Relaxed structures from a DFT study of interstitial Na at the coherent twin boundary on (111) in C (Fd-3m)

They can include metastable forms and reference structures, such as a clean host or a free molecule. Learned potentials proposed many of the starting structures, and made any amorphous part.

A guest at one site (C432Na, charge +1), relaxed in r2SCAN:
433
Lattice="7.5515 -4.3599 0 0 8.7197 0 0 0 37.0507" pbc="T T T"
C 3.776 -2.179 1.526
C 6.293 -2.179 1.526
C 0 0.001 1.526
C 2.517 0 1.526
C 5.035 0.001 1.526
C 1.259 2.18 1.526
C 3.776 2.18 1.526
C 6.293 2.181 1.526
C 0 4.36 1.526
C 2.517 4.36 1.526
C 5.035 4.36 1.526
C 1.259 6.54 1.526
C 5.035 -2.906 2.039
C 1.259 -0.726 2.039
C 3.776 -0.726 2.039
C 6.293 -0.726 2.039
C 0 1.454 2.039
C 2.517 1.454 2.039
C 5.035 1.454 2.039
C 1.259 3.634 2.039
C 3.776 3.634 2.039
C 6.293 3.634 2.039
C 0 5.814 2.039
C 2.517 5.814 2.039
C 5.035 -2.906 3.578
C 1.259 -0.726 3.578
C 3.776 -0.726 3.578
C 6.293 -0.726 3.578
C 0 1.454 3.578
C 2.517 1.454 3.578
C 5.035 1.454 3.578
C 1.259 3.634 3.578
C 3.776 3.634 3.578
C 6.293 3.634 3.578
C 0 5.814 3.578
C 2.517 5.814 3.578
C 6.293 -3.633 4.09
C 2.517 -1.453 4.09
C 5.035 -1.453 4.09
C 1.259 0.727 4.09
C 3.776 0.727 4.09
C 6.293 0.727 4.09
C 0 2.907 4.09
C 2.517 2.907 4.09
C 5.035 2.907 4.09
C 1.259 5.087 4.09
C 3.776 5.087 4.09
C 0 7.267 4.09
C 6.293 -3.633 5.629
C 2.517 -1.453 5.629
C 5.035 -1.453 5.629
C 1.259 0.727 5.629
C 3.776 0.727 5.629
C 6.293 0.727 5.629
C 0 2.907 5.629
C 2.517 2.907 5.629
C 5.035 2.907 5.629
C 1.259 5.087 5.629
C 3.776 5.087 5.629
C 0 7.267 5.629
C 3.776 -2.179 6.142
C 6.293 -2.179 6.142
C 0 0.001 6.142
C 2.517 0.001 6.142
C 5.035 0.001 6.142
C 1.259 2.18 6.142
C 3.776 2.18 6.142
C 6.293 2.18 6.142
C 0 4.36 6.142
C 2.517 4.36 6.142
C 5.035 4.36 6.142
C 1.259 6.54 6.142
C 3.776 -2.179 7.68
C 6.293 -2.179 7.68
C 0 0.001 7.68
C 2.517 0.001 7.68
C 5.035 0.001 7.68
C 1.259 2.18 7.68
C 3.776 2.18 7.68
C 6.293 2.18 7.68
C 0 4.36 7.68
C 2.517 4.36 7.68
C 5.035 4.36 7.68
C 1.259 6.54 7.68
C 5.035 -2.906 8.196
C 1.259 -0.726 8.196
C 3.776 -0.726 8.196
C 6.293 -0.726 8.196
C 0 1.454 8.196
C 2.517 1.454 8.196
C 5.035 1.454 8.196
C 1.259 3.634 8.196
C 3.776 3.634 8.196
C 6.293 3.634 8.196
C 0 5.814 8.196
C 2.517 5.814 8.196
C 5.035 -2.906 9.759
C 1.259 -0.726 9.759
C 3.776 -0.726 9.759
C 6.293 -0.726 9.759
C 0 1.454 9.759
C 2.517 1.454 9.759
C 5.035 1.454 9.759
C 1.259 3.634 9.759
C 3.776 3.634 9.759
C 6.293 3.634 9.759
C 0 5.814 9.759
C 2.517 5.814 9.759
C 3.776 -2.179 10.275
C 6.293 -2.179 10.275
C 0 0.001 10.275
C 2.517 0.001 10.275
C 5.035 0.001 10.275
C 1.259 2.18 10.275
C 3.776 2.18 10.275
C 6.293 2.18 10.275
C 0 4.36 10.275
C 2.517 4.36 10.275
C 5.035 4.36 10.275
C 1.259 6.54 10.275
C 3.776 -2.179 11.813
C 6.293 -2.179 11.813
C 0 0.001 11.813
C 2.517 0.001 11.813
C 5.035 0.001 11.813
C 1.259 2.18 11.813
C 3.776 2.18 11.813
C 6.293 2.18 11.813
C 0 4.36 11.813
C 2.517 4.36 11.813
C 5.035 4.36 11.813
C 1.259 6.54 11.813
C 6.293 -3.633 12.326
C 2.517 -1.453 12.326
C 5.035 -1.453 12.326
C 1.259 0.727 12.326
C 3.776 0.727 12.326
C 6.293 0.727 12.326
C 0 2.907 12.326
C 2.517 2.907 12.326
C 5.035 2.907 12.326
C 1.259 5.087 12.326
C 3.776 5.087 12.326
C 0 7.267 12.326
C 6.293 -3.633 13.865
C 2.517 -1.453 13.865
C 5.035 -1.453 13.865
C 1.259 0.727 13.865
C 3.776 0.727 13.865
C 6.293 0.727 13.865
C 0 2.907 13.865
C 2.517 2.907 13.865
C 5.035 2.907 13.865
C 1.259 5.087 13.865
C 3.776 5.087 13.865
C 0 7.267 13.865
C 5.035 -2.906 14.378
C 1.259 -0.726 14.378
C 3.776 -0.726 14.378
C 6.293 -0.726 14.378
C 0 1.454 14.378
C 2.517 1.454 14.378
C 5.035 1.454 14.378
C 1.259 3.634 14.378
C 3.776 3.634 14.378
C 6.293 3.634 14.378
C 0 5.814 14.378
C 2.517 5.814 14.378
C 5.035 -2.906 15.917
C 1.259 -0.726 15.917
C 3.776 -0.726 15.917
C 6.293 -0.726 15.917
C 0 1.454 15.917
C 2.517 1.454 15.917
C 5.035 1.454 15.917
C 1.259 3.634 15.917
C 3.776 3.634 15.917
C 6.293 3.634 15.917
C 0 5.814 15.917
C 2.517 5.814 15.917
C 3.776 -2.179 16.429
C 6.293 -2.179 16.429
C 0 0 16.429
C 2.517 0 16.429
C 5.035 0 16.429
C 1.259 2.18 16.429
C 3.776 2.18 16.429
C 6.293 2.181 16.429
C 0 4.36 16.429
C 2.517 4.36 16.429
C 5.035 4.36 16.429
C 1.259 6.54 16.429
C 3.776 -2.179 17.969
C 6.293 -2.18 17.969
C 0 0 17.968
C 2.517 0 17.969
C 5.035 0 17.968
C 1.259 2.18 17.969
C 3.776 2.18 17.969
C 6.293 2.181 17.969
C 0 4.36 17.969
C 2.517 4.36 17.968
C 5.035 4.36 17.969
C 1.259 6.54 17.969
C 6.293 -3.633 18.481
C 2.517 -1.453 18.481
C 5.035 -1.453 18.481
C 1.258 0.727 18.481
C 3.776 0.727 18.481
C 6.293 0.727 18.481
C 0 2.907 18.481
C 2.517 2.907 18.481
C 5.035 2.907 18.481
C 1.259 5.087 18.481
C 3.776 5.087 18.481
C 0 7.267 18.481
C 6.293 -3.633 20.021
C 2.518 -1.453 20.021
C 5.035 -1.453 20.02
C 1.258 0.727 20.021
C 3.776 0.727 20.02
C 6.293 0.728 20.02
C 0 2.907 20.021
C 2.517 2.907 20.02
C 5.034 2.907 20.021
C 1.259 5.087 20.02
C 3.776 5.087 20.02
C 0 7.267 20.021
C 5.035 -2.907 20.532
C 1.259 -0.726 20.534
C 3.777 -0.727 20.533
C 6.293 -0.725 20.533
C 0 1.454 20.534
C 2.517 1.453 20.532
C 5.034 1.453 20.533
C 1.259 3.635 20.533
C 3.775 3.633 20.533
C 6.293 3.634 20.534
C 0 5.815 20.532
C 2.518 5.813 20.533
C 5.035 -2.907 22.071
C 1.26 -0.727 22.075
C 3.778 -0.727 22.072
C 6.293 -0.724 22.072
C 0 1.455 22.075
C 2.516 1.453 22.071
C 5.033 1.453 22.072
C 1.259 3.636 22.072
C 3.774 3.633 22.072
C 6.292 3.633 22.075
C 0 5.815 22.071
C 2.519 5.813 22.072
C 3.78 -2.182 22.583
C 6.293 -2.177 22.584
C 0 0 22.59
C 2.52 -0.001 22.584
C 5.034 0 22.587
C 1.259 2.183 22.584
C 3.772 2.178 22.583
C 6.291 2.179 22.584
C 0 4.365 22.583
C 2.517 4.36 22.587
C 5.032 4.359 22.584
C 1.261 6.539 22.584
C 3.783 -2.183 24.121
C 6.292 -2.171 24.122
C 0 0 24.135
C 2.525 -0.002 24.122
C 5.034 0 24.129
C 1.26 2.189 24.122
C 3.769 2.176 24.121
C 6.287 2.175 24.122
C 0 4.368 24.121
C 2.517 4.36 24.129
C 5.027 4.357 24.122
C 1.265 6.535 24.122
C 6.282 -3.626 24.631
C 2.533 -1.462 24.629
C 5.036 -1.45 24.644
C 1.27 0.733 24.631
C 3.777 0.725 24.644
C 6.29 0.727 24.644
C 0 2.926 24.629
C 2.516 2.909 24.644
C 5.019 2.898 24.629
C 1.261 5.087 24.644
C 3.775 5.085 24.644
C 0 7.254 24.631
C 6.242 -3.603 26.152
C 2.567 -1.481 26.166
C 5.038 -1.446 26.192
C 3.78 0.721 26.192
C 6.286 0.727 26.192
C 1.31 0.757 26.152
C 2.514 2.914 26.192
C 4.985 2.878 26.166
C 0 2.964 26.166
C 1.266 5.087 26.192
C 3.772 5.081 26.192
C 0 7.208 26.152
C 5.018 -2.896 26.712
C 1.373 -0.792 26.654
C 3.792 -0.73 26.713
C 6.288 -0.711 26.713
C 5.024 1.442 26.713
C 2.534 1.463 26.712
C 0 1.586 26.654
C 1.264 3.649 26.713
C 3.76 3.63 26.713
C 6.179 3.568 26.654
C 0 5.794 26.712
C 2.528 5.802 26.713
Na 0 0 27.503
C 5.018 -2.896 28.294
C 3.792 -0.73 28.293
C 6.288 -0.711 28.293
C 5.024 1.442 28.293
C 2.534 1.463 28.294
C 1.264 3.649 28.293
C 3.76 3.63 28.293
C 0 5.794 28.294
C 2.528 5.802 28.293
C 1.373 -0.792 28.353
C 0 1.586 28.353
C 6.179 3.568 28.353
C 2.567 -1.481 28.84
C 5.038 -1.446 28.814
C 3.78 0.721 28.814
C 6.286 0.727 28.814
C 2.514 2.914 28.814
C 4.985 2.878 28.84
C 0 2.964 28.84
C 1.266 5.087 28.814
C 3.772 5.081 28.814
C 6.242 -3.603 28.854
C 1.31 0.757 28.854
C 0 7.208 28.854
C 6.282 -3.626 30.375
C 2.533 -1.462 30.378
C 5.036 -1.45 30.362
C 1.27 0.733 30.375
C 3.777 0.725 30.362
C 6.29 0.727 30.362
C 0 2.926 30.378
C 2.516 2.909 30.362
C 5.018 2.898 30.378
C 1.261 5.087 30.362
C 3.775 5.085 30.362
C 0 7.254 30.375
C 3.783 -2.183 30.885
C 6.292 -2.171 30.884
C 0 0 30.871
C 2.525 -0.002 30.884
C 5.034 0 30.877
C 1.26 2.189 30.884
C 3.769 2.176 30.885
C 6.287 2.175 30.884
C 0 4.368 30.885
C 2.517 4.36 30.877
C 5.027 4.357 30.884
C 1.265 6.535 30.884
C 3.78 -2.182 32.423
C 6.293 -2.177 32.422
C 0 0 32.416
C 2.52 -0.001 32.422
C 5.034 0 32.419
C 1.259 2.183 32.422
C 3.772 2.178 32.423
C 6.291 2.179 32.422
C 0 4.365 32.423
C 2.517 4.36 32.419
C 5.032 4.359 32.422
C 1.261 6.539 32.422
C 5.035 -2.907 32.935
C 1.26 -0.727 32.931
C 3.778 -0.727 32.934
C 6.293 -0.724 32.934
C 0 1.455 32.931
C 2.516 1.453 32.935
C 5.033 1.453 32.934
C 1.259 3.636 32.934
C 3.774 3.633 32.934
C 6.292 3.633 32.931
C 0 5.815 32.935
C 2.519 5.813 32.934
C 5.035 -2.907 34.474
C 1.259 -0.726 34.472
C 3.777 -0.727 34.473
C 6.293 -0.725 34.473
C 0 1.454 34.472
C 2.517 1.453 34.474
C 5.034 1.453 34.473
C 1.259 3.635 34.473
C 3.775 3.633 34.473
C 6.293 3.634 34.472
C 0 5.815 34.474
C 2.518 5.813 34.473
C 6.293 -3.633 34.985
C 2.518 -1.453 34.985
C 5.035 -1.453 34.986
C 1.258 0.727 34.985
C 3.776 0.727 34.986
C 6.293 0.728 34.986
C 0 2.907 34.985
C 2.517 2.907 34.986
C 5.034 2.907 34.985
C 1.259 5.087 34.986
C 3.776 5.087 34.986
C 0 7.267 34.985
C 6.293 -3.633 36.525
C 2.517 -1.453 36.525
C 5.035 -1.453 36.525
C 1.258 0.727 36.525
C 3.776 0.727 36.525
C 6.293 0.727 36.525
C 0 2.907 36.525
C 2.517 2.907 36.525
C 5.035 2.907 36.525
C 1.259 5.087 36.525
C 3.776 5.087 36.525
C 0 7.267 36.525
C 3.776 -2.179 37.037
C 6.293 -2.18 37.037
C 0 0.001 37.038
C 2.517 0 37.037
C 5.035 0.001 37.038
C 1.259 2.18 37.037
C 3.776 2.18 37.037
C 6.293 2.181 37.037
C 0 4.36 37.037
C 2.517 4.36 37.038
C 5.035 4.36 37.037
C 1.259 6.54 37.037

A guest at one site (C432Na, charge +1), relaxed in r2SCAN:
433
Lattice="7.5515 -4.3599 0 0 8.7197 0 0 0 37.0507" pbc="T T T"
C 3.775 -2.178 1.494
C 6.293 -2.178 1.496
C 0 0.002 1.495
C 2.517 0.002 1.495
C 5.034 0.002 1.494
C 1.259 2.181 1.495
C 3.776 2.182 1.496
C 6.293 2.182 1.494
C 0 4.361 1.494
C 2.517 4.361 1.494
C 5.035 4.362 1.494
C 1.259 6.541 1.496
C 5.034 -2.904 2.007
C 1.259 -0.725 2.009
C 3.775 -0.724 2.007
C 6.292 -0.724 2.007
C 0 1.455 2.009
C 2.517 1.455 2.009
C 5.035 1.455 2.007
C 1.259 3.634 2.007
C 3.776 3.635 2.007
C 6.294 3.635 2.007
C 0 5.814 2.007
C 2.517 5.814 2.007
C 5.032 -2.904 3.546
C 7.551 -2.904 3.549
C 1.259 -0.726 3.549
C 3.775 -0.724 3.545
C 6.291 -0.724 3.546
C 2.518 1.456 3.549
C 5.036 1.456 3.546
C 1.259 3.634 3.545
C 3.778 3.636 3.546
C 6.294 3.636 3.545
C 0 5.813 3.546
C 2.517 5.813 3.546
C 6.29 -3.63 4.059
C 5.03 -1.449 4.058
C 7.549 -1.45 4.059
C 1.259 0.728 4.065
C 3.778 0.73 4.059
C 6.293 0.728 4.061
C 2.52 2.91 4.059
C 5.038 2.911 4.058
C 1.259 5.084 4.058
C 3.776 5.088 4.061
C 0 7.265 4.059
C 2.517 7.265 4.059
C 6.285 -3.628 5.597
C 5.027 -1.447 5.596
C 7.545 -1.446 5.597
C 1.259 0.728 5.609
C 3.784 0.731 5.597
C 6.293 0.728 5.604
C 2.524 2.914 5.597
C 5.041 2.912 5.596
C 7.55 2.9 5.597
C 1.259 5.08 5.596
C 3.776 5.088 5.604
C 2.518 7.26 5.597
C 6.277 -2.169 6.103
C 2.528 -0.004 6.106
C 5.036 0.004 6.119
C 7.549 0.002 6.119
C 1.259 2.194 6.106
C 3.792 2.191 6.103
C 6.294 2.179 6.119
C 2.52 4.362 6.119
C 5.033 4.364 6.119
C 7.541 4.355 6.106
C 1.259 6.523 6.103
C 3.774 6.539 6.119
C 6.243 -2.149 7.64
C 2.569 -0.028 7.627
C 1.259 2.241 7.627
C 3.825 2.21 7.64
C 7.5 4.332 7.627
C 1.259 6.484 7.64
C 5.038 0.008 7.667
C 7.544 0.002 7.667
C 6.296 2.175 7.667
C 2.525 4.362 7.667
C 5.03 4.368 7.667
C 3.772 6.535 7.667
C 7.437 -2.839 8.128
C 2.632 1.521 8.128
C 1.259 7.863 8.128
C 3.792 -0.734 8.186
C 6.282 -0.713 8.188
C 7.546 1.44 8.188
C 5.05 1.459 8.188
C 3.787 3.647 8.188
C 6.276 3.625 8.186
C 1.259 3.654 8.186
C 2.522 5.8 8.188
C 5.018 5.818 8.188
Na 1.259 0.728 8.978
C 7.437 -2.839 9.827
C 3.792 -0.734 9.769
C 6.282 -0.713 9.767
C 7.546 1.44 9.767
C 2.632 1.521 9.827
C 5.05 1.459 9.767
C 3.787 3.647 9.767
C 6.276 3.625 9.769
C 1.259 3.654 9.769
C 2.522 5.8 9.767
C 5.018 5.818 9.767
C 1.259 7.863 9.827
C 6.243 -2.149 10.315
C 2.569 -0.028 10.328
C 5.038 0.008 10.288
C 7.544 0.002 10.288
C 1.259 2.241 10.328
C 3.825 2.211 10.315
C 6.296 2.175 10.288
C 7.5 4.332 10.328
C 2.525 4.362 10.288
C 5.03 4.368 10.288
C 1.259 6.484 10.315
C 3.772 6.535 10.288
C 2.528 -0.004 11.85
C 5.036 0.004 11.837
C 7.549 0.002 11.837
C 1.259 2.194 11.85
C 6.294 2.179 11.837
C 2.52 4.362 11.837
C 5.033 4.364 11.837
C 7.541 4.355 11.85
C 3.774 6.539 11.837
C 6.277 -2.169 11.852
C 3.792 2.191 11.852
C 1.259 6.523 11.852
C 1.259 0.728 12.346
C 6.285 -3.628 12.358
C 5.027 -1.447 12.359
C 7.545 -1.446 12.358
C 3.784 0.731 12.358
C 6.293 0.728 12.351
C 2.524 2.914 12.358
C 5.041 2.912 12.359
C 7.55 2.9 12.358
C 1.259 5.08 12.359
C 3.776 5.088 12.351
C 2.518 7.26 12.358
C 6.29 -3.63 13.897
C 5.03 -1.449 13.898
C 7.549 -1.45 13.897
C 1.259 0.728 13.891
C 3.778 0.73 13.897
C 6.293 0.728 13.894
C 2.52 2.91 13.897
C 5.038 2.911 13.898
C 1.259 5.084 13.898
C 3.776 5.088 13.894
C 0 7.265 13.897
C 2.517 7.265 13.897
C 5.032 -2.904 14.409
C 7.551 -2.904 14.406
C 1.259 -0.726 14.406
C 3.775 -0.724 14.41
C 6.291 -0.724 14.409
C 2.518 1.456 14.406
C 5.036 1.456 14.409
C 1.259 3.634 14.41
C 3.778 3.636 14.409
C 6.294 3.636 14.41
C 0 5.813 14.409
C 2.517 5.813 14.409
C 5.034 -2.904 15.948
C 1.259 -0.725 15.947
C 3.775 -0.724 15.949
C 6.292 -0.724 15.948
C 0 1.455 15.947
C 2.517 1.455 15.947
C 5.035 1.455 15.948
C 1.259 3.634 15.949
C 3.776 3.635 15.948
C 6.294 3.635 15.949
C 0 5.814 15.948
C 2.517 5.814 15.948
C 3.775 -2.178 16.461
C 6.293 -2.178 16.46
C 0 0.002 16.46
C 2.517 0.002 16.46
C 5.034 0.002 16.461
C 1.259 2.181 16.46
C 3.776 2.182 16.46
C 6.293 2.182 16.461
C 0 4.361 16.461
C 2.517 4.361 16.461
C 5.035 4.362 16.461
C 1.259 6.541 16.46
C 3.776 -2.178 18
C 6.293 -2.178 17.999
C 0 0.002 17.999
C 2.517 0.002 17.999
C 5.034 0.002 18
C 1.259 2.181 17.999
C 3.776 2.182 17.999
C 6.293 2.182 18
C 0 4.361 18
C 2.517 4.361 18
C 5.034 4.362 18
C 1.259 6.542 17.999
C 6.293 -3.631 18.512
C 2.517 -1.452 18.512
C 5.034 -1.452 18.512
C 1.259 0.728 18.512
C 3.776 0.728 18.512
C 6.293 0.728 18.512
C 0 2.908 18.512
C 2.517 2.908 18.512
C 5.034 2.908 18.512
C 1.259 5.088 18.512
C 3.776 5.088 18.512
C 0 7.268 18.512
C 6.293 -3.632 20.051
C 2.517 -1.452 20.051
C 5.034 -1.452 20.051
C 1.259 0.728 20.051
C 3.776 0.728 20.051
C 6.293 0.728 20.051
C 0 2.908 20.051
C 2.517 2.908 20.051
C 5.034 2.908 20.051
C 1.259 5.088 20.051
C 3.776 5.088 20.051
C 0 7.268 20.051
C 5.034 -2.905 20.564
C 1.259 -0.725 20.564
C 3.776 -0.725 20.564
C 6.293 -0.725 20.564
C 0 1.455 20.564
C 2.517 1.455 20.564
C 5.034 1.455 20.564
C 1.259 3.635 20.564
C 3.776 3.635 20.564
C 6.293 3.635 20.564
C 0 5.815 20.564
C 2.517 5.815 20.564
C 5.034 -2.905 22.103
C 1.259 -0.725 22.103
C 3.776 -0.725 22.103
C 6.293 -0.725 22.103
C 0 1.455 22.103
C 2.517 1.455 22.103
C 5.034 1.455 22.103
C 1.259 3.635 22.103
C 3.776 3.635 22.103
C 6.293 3.635 22.103
C 0 5.815 22.103
C 2.517 5.815 22.103
C 3.776 -2.178 22.616
C 6.293 -2.178 22.616
C 0 0.002 22.616
C 2.517 0.002 22.616
C 5.034 0.002 22.616
C 1.259 2.182 22.616
C 3.776 2.182 22.616
C 6.293 2.182 22.616
C 0 4.361 22.616
C 2.517 4.361 22.616
C 5.034 4.361 22.616
C 1.259 6.541 22.616
C 3.776 -2.178 24.155
C 6.293 -2.178 24.155
C 0 0.002 24.155
C 2.517 0.002 24.155
C 5.034 0.002 24.155
C 1.259 2.181 24.155
C 3.776 2.181 24.155
C 6.293 2.181 24.155
C 0 4.361 24.155
C 2.517 4.361 24.155
C 5.034 4.361 24.155
C 1.259 6.541 24.155
C 6.293 -3.632 24.667
C 2.517 -1.452 24.667
C 5.034 -1.452 24.667
C 1.259 0.728 24.667
C 3.776 0.728 24.667
C 6.293 0.728 24.667
C 0 2.908 24.667
C 2.517 2.908 24.667
C 5.034 2.908 24.667
C 1.259 5.088 24.667
C 3.776 5.088 24.667
C 0 7.268 24.667
C 6.293 -3.632 26.205
C 2.517 -1.452 26.205
C 5.034 -1.452 26.205
C 1.259 0.728 26.205
C 3.776 0.728 26.205
C 6.293 0.728 26.205
C 0 2.908 26.205
C 2.517 2.908 26.205
C 5.034 2.908 26.205
C 1.259 5.088 26.205
C 3.776 5.088 26.205
C 0 7.268 26.205
C 5.034 -2.905 26.721
C 1.259 -0.725 26.721
C 3.776 -0.725 26.721
C 6.293 -0.725 26.721
C 0 1.455 26.721
C 2.517 1.455 26.721
C 5.034 1.455 26.721
C 1.259 3.635 26.721
C 3.776 3.635 26.721
C 6.293 3.635 26.721
C 0 5.815 26.721
C 2.517 5.815 26.721
C 5.034 -2.905 28.285
C 1.259 -0.725 28.285
C 3.776 -0.725 28.285
C 6.293 -0.725 28.285
C 0 1.455 28.285
C 2.517 1.455 28.285
C 5.034 1.455 28.285
C 1.259 3.635 28.285
C 3.776 3.635 28.285
C 6.293 3.635 28.285
C 0 5.815 28.285
C 2.517 5.815 28.285
C 6.293 -3.632 28.801
C 2.517 -1.452 28.801
C 5.034 -1.452 28.801
C 1.259 0.728 28.801
C 3.776 0.728 28.801
C 6.293 0.728 28.801
C 0 2.908 28.801
C 2.517 2.908 28.801
C 5.034 2.908 28.801
C 1.259 5.088 28.801
C 3.776 5.088 28.801
C 0 7.268 28.801
C 6.293 -3.632 30.338
C 2.517 -1.452 30.338
C 5.034 -1.452 30.338
C 1.259 0.728 30.338
C 3.776 0.728 30.338
C 6.293 0.728 30.338
C 0 2.908 30.338
C 2.517 2.908 30.338
C 5.034 2.908 30.338
C 1.259 5.088 30.338
C 3.776 5.088 30.338
C 0 7.268 30.338
C 3.776 -2.178 30.851
C 6.293 -2.178 30.851
C 0 0.002 30.851
C 2.517 0.002 30.851
C 5.034 0.002 30.851
C 1.259 2.181 30.851
C 3.776 2.181 30.851
C 6.293 2.181 30.851
C 0 4.361 30.851
C 2.517 4.361 30.851
C 5.034 4.361 30.851
C 1.259 6.541 30.851
C 3.776 -2.178 32.39
C 6.293 -2.178 32.39
C 0 0.002 32.39
C 2.517 0.002 32.39
C 5.034 0.002 32.39
C 1.259 2.182 32.39
C 3.776 2.181 32.39
C 6.293 2.182 32.39
C 0 4.361 32.39
C 2.517 4.361 32.39
C 5.034 4.361 32.39
C 1.259 6.541 32.39
C 5.034 -2.905 32.903
C 1.259 -0.725 32.903
C 3.776 -0.725 32.903
C 6.293 -0.725 32.903
C 0 1.455 32.903
C 2.517 1.455 32.903
C 5.034 1.455 32.903
C 1.259 3.635 32.903
C 3.776 3.635 32.903
C 6.293 3.635 32.903
C 0 5.815 32.903
C 2.517 5.815 32.903
C 5.034 -2.905 34.442
C 1.259 -0.725 34.442
C 3.776 -0.725 34.442
C 6.293 -0.725 34.442
C 0 1.455 34.442
C 2.517 1.455 34.442
C 5.034 1.455 34.442
C 1.259 3.635 34.442
C 3.776 3.635 34.442
C 6.293 3.635 34.442
C 0 5.815 34.442
C 2.517 5.815 34.442
C 6.293 -3.632 34.955
C 2.517 -1.452 34.955
C 5.034 -1.452 34.955
C 1.259 0.728 34.954
C 3.776 0.728 34.955
C 6.293 0.728 34.954
C 0 2.908 34.955
C 2.517 2.908 34.955
C 5.034 2.908 34.955
C 1.259 5.088 34.955
C 3.776 5.088 34.954
C 0 7.268 34.955
C 6.293 -3.631 36.494
C 2.517 -1.452 36.494
C 5.034 -1.452 36.494
C 1.259 0.728 36.494
C 3.776 0.728 36.494
C 6.293 0.728 36.494
C 0 2.908 36.494
C 2.517 2.908 36.494
C 5.034 2.908 36.494
C 1.259 5.088 36.494
C 3.776 5.088 36.494
C 0 7.268 36.494
C 3.776 -2.178 37.006
C 6.293 -2.178 37.007
C 0 0.002 37.006
C 2.517 0.002 37.006
C 5.034 0.002 37.006
C 1.259 2.181 37.006
C 3.776 2.182 37.007
C 6.293 2.182 37.006
C 0 4.361 37.006
C 2.517 4.361 37.006
C 5.034 4.362 37.006
C 1.259 6.542 37.007
